Relaxed structures: TaPt2

Shear strain was applied to TaPt2 between [100] and [010]. The strain is the decrease of the right angle between them, in hundredths of a radian. Indices refer to the conventional cell of the ordered crystal (Immm). On the cubic axes of the simpler crystal in which Ta and Pt aren't told apart, [010] is of the type <100> and [100] is of the type <110>. Only the atoms relaxed in the strained cells.

TaPt2 (Immm), relaxed in LDA (VASP):
{"group": "Immm", "cell": {"a": 2.798, "b": 3.906, "c": 8.438}, "sites": [["Pt", "4i", 0, 0, 0.336], ["Ta", "2a", 0, 0, 0]]}

TaPt2 (Immm), +1.2% shear strain between [100] and [010], relaxed in r2SCAN (our DFT code):
{"group": "C2/m", "cell": {"a": 4.807, "b": 8.536, "c": 2.836, "beta": 125.46}, "sites": [["Pt", "4g", 0, 0.3365, 0], ["Ta", "2a", 0, 0, 0]]}

TaPt2 (Immm), +1.2% shear strain between [100] and [010], relaxed in PBEsol (our DFT code):
{"group": "C2/m", "cell": {"a": 4.793, "b": 8.476, "c": 2.815, "beta": 125.28}, "sites": [["Pt", "4g", 0, 0.3362, 0], ["Ta", "2a", 0, 0, 0]]}

TaPt2 (Immm), +1.2% shear strain between [100] and [010], relaxed in TM (VASP):
{"group": "C2/m", "cell": {"a": 4.801, "b": 8.482, "c": 2.819, "beta": 125.26}, "sites": [["Pt", "4g", 0, 0.3359, 0], ["Ta", "2a", 0, 0, 0]]}

TaPt2 (Immm), +1.2% shear strain between [100] and [010], relaxed in HSE06 (our DFT code):
{"group": "C2/m", "cell": {"a": 4.797, "b": 8.518, "c": 2.826, "beta": 125.4}, "sites": [["Pt", "4g", 0, 0.3366, 0], ["Ta", "2a", 0, 0, 0]]}

TaPt2 (Immm), +2.4% shear strain between [100] and [010], relaxed in r2SCAN (our DFT code):
{"group": "C2/m", "cell": {"a": 4.78, "b": 8.536, "c": 2.836, "beta": 125.01}, "sites": [["Pt", "4g", 0, 0.3366, 0], ["Ta", "2a", 0, 0, 0]]}

TaPt2 (Immm), +2.4% shear strain between [100] and [010], relaxed in PBEsol (our DFT code):
{"group": "C2/m", "cell": {"a": 4.766, "b": 8.476, "c": 2.816, "beta": 124.83}, "sites": [["Pt", "4g", 0, 0.3362, 0], ["Ta", "2a", 0, 0, 0]]}

TaPt2 (Immm), +2.4% shear strain between [100] and [010], relaxed in TM (VASP):
{"group": "C2/m", "cell": {"a": 4.774, "b": 8.482, "c": 2.819, "beta": 124.81}, "sites": [["Pt", "4g", 0, 0.3359, 0], ["Ta", "2a", 0, 0, 0]]}

TaPt2 (Immm), +2.4% shear strain between [100] and [010], relaxed in HSE06 (our DFT code):
{"group": "C2/m", "cell": {"a": 4.77, "b": 8.518, "c": 2.826, "beta": 124.95}, "sites": [["Pt", "4g", 0, 0.3366, 0], ["Ta", "2a", 0, 0, 0]]}

TaPt2 (Immm), +3.6% shear strain between [100] and [010], relaxed in r2SCAN (our DFT code):
{"group": "C2/m", "cell": {"a": 4.752, "b": 8.536, "c": 2.836, "beta": 124.55}, "sites": [["Pt", "4g", 0, 0.3366, 0], ["Ta", "2a", 0, 0, 0]]}

TaPt2 (Immm), +3.6% shear strain between [100] and [010], relaxed in PBEsol (our DFT code):
{"group": "C2/m", "cell": {"a": 4.738, "b": 8.476, "c": 2.816, "beta": 124.37}, "sites": [["Pt", "4g", 0, 0.3362, 0], ["Ta", "2a", 0, 0, 0]]}

TaPt2 (Immm), +3.6% shear strain between [100] and [010], relaxed in LDA (VASP):
{"group": "C2/m", "cell": {"a": 4.722, "b": 8.439, "c": 2.798, "beta": 124.25}, "sites": [["Pt", "4g", 0, 0.3361, 0], ["Ta", "2a", 0, 0, 0]]}

TaPt2 (Immm), +3.6% shear strain between [100] and [010], relaxed in TM (VASP):
{"group": "C2/m", "cell": {"a": 4.746, "b": 8.482, "c": 2.819, "beta": 124.35}, "sites": [["Pt", "4g", 0, 0.3359, 0], ["Ta", "2a", 0, 0, 0]]}

TaPt2 (Immm), +3.6% shear strain between [100] and [010], relaxed in HSE06 (our DFT code):
{"group": "C2/m", "cell": {"a": 4.742, "b": 8.518, "c": 2.826, "beta": 124.49}, "sites": [["Pt", "4g", 0, 0.3366, 0], ["Ta", "2a", 0, 0, 0]]}
